Relaxed structures from a DFT study of the aqueous cleavage of the In-P bond of In(OH)2(H2O)-PH2 (a cluster model of InP) by HCl; 3 further explicit waters, its parts already together

They can include metastable forms and fragments. Learned potentials proposed many of the starting structures.

The reactants' complex (1 Cl, 13 H, 1 In, 6 O and 1 P atoms, singlet), relaxed in B3LYP-D4 in a continuum of water:
22
pbc="F F F"
O 1.43 0.643 0.606
In 0.885 -0.288 -1.31
O 0.378 1.514 -2.189
O -1.941 1.858 -0.938
P 2.265 -2.274 -1.894
Cl -1.529 -1.314 2.348
O -0.798 1.729 1.601
O 1.603 -1.379 2.335
O -1.217 -0.748 -0.666
H 0.641 1.14 0.98
H 0.382 1.44 -3.156
H -1.137 1.893 -1.532
H -2.661 2.314 -1.398
H 1.538 -3.095 -0.989
H 1.437 -2.595 -3.006
H 1.612 -0.075 1.279
H -1.309 1.883 0.776
H -1.134 0.869 1.939
H 1.949 -1.168 3.216
H 0.624 -1.442 2.452
H -1.294 -1.006 0.294
H -1.724 0.1 -0.747

The products' complex (1 Cl, 13 H, 1 In, 6 O and 1 P atoms, singlet), relaxed in B3LYP-D4 in a continuum of water:
22
pbc="F F F"
O -1.698 0.661 0.614
In -0.033 0.505 -0.603
O 1.192 1.978 -1.384
O -1.499 0.769 -2.37
P 0.606 -2.323 2.602
Cl 0.617 -1.761 -1.196
O 1.314 0.663 1.251
O -3.683 0.009 -1.018
O 3.495 1.463 -0.132
H -1.518 0.239 1.467
H 1.065 2.05 -2.342
H -2.403 0.473 -2.067
H -1.287 0.252 -3.164
H 1.224 -3.479 2.065
H -0.709 -2.661 2.196
H 0.481 -2.825 3.923
H 1.313 -0.167 1.774
H 2.243 0.825 0.937
H -4.398 0.66 -0.964
H -3.065 0.224 -0.261
H 3.991 0.754 -0.57
H 2.751 1.69 -0.757

An intermediate (1 Cl, 13 H, 1 In, 6 O and 1 P atoms, singlet), relaxed in B3LYP-D4 in a continuum of water:
22
pbc="F F F"
O 1.006 -0.652 -0.936
In 0.596 -1.189 1.057
O -0.716 0.531 1.475
O 1.954 1.823 -1.179
P -0.551 -3.318 1.706
Cl 2.553 -0.376 2.279
O -2.834 0.321 -0.115
O 0.444 2.828 0.829
O -1.33 -0.461 -2.226
H -3.411 -0.417 0.133
H -1.552 0.473 0.923
H 2.902 1.81 -0.979
H 1.657 0.87 -1.105
H -0.724 -3.717 0.351
H 0.678 -4.018 1.858
H 1.566 -1.323 -1.356
H -2.357 0.02 -0.934
H -1.239 0.233 -2.897
H 1.062 2.531 0.108
H 1.018 3.143 1.544
H -0.432 -0.527 -1.791
H -0.29 1.414 1.257

An intermediate (1 Cl, 13 H, 1 In, 6 O and 1 P atoms, singlet), relaxed in B3LYP-D4 in a continuum of water:
22
pbc="F F F"
O 0.645 0.269 -2.027
In -0.643 0.152 -0.358
O -1.514 -0.257 1.521
O -0.958 -2.086 -0.829
P -0.017 2.728 0.418
Cl -2.735 0.873 -1.548
O 1.327 -0.568 0.683
O 0.512 0.02 3.174
O 1 -2.267 -2.642
H 0.218 0.786 -2.726
H -2.285 0.316 1.652
H -0.264 -2.358 -1.492
H -0.835 -2.655 -0.052
H -0.868 3.346 1.356
H 0.023 3.724 -0.579
H 1.232 2.943 1.036
H 2.107 -0.086 0.366
H 1.247 -0.37 1.654
H -0.355 -0.072 2.671
H 0.525 -0.71 3.81
H 0.705 -2.462 -3.544
H 0.933 -1.267 -2.543
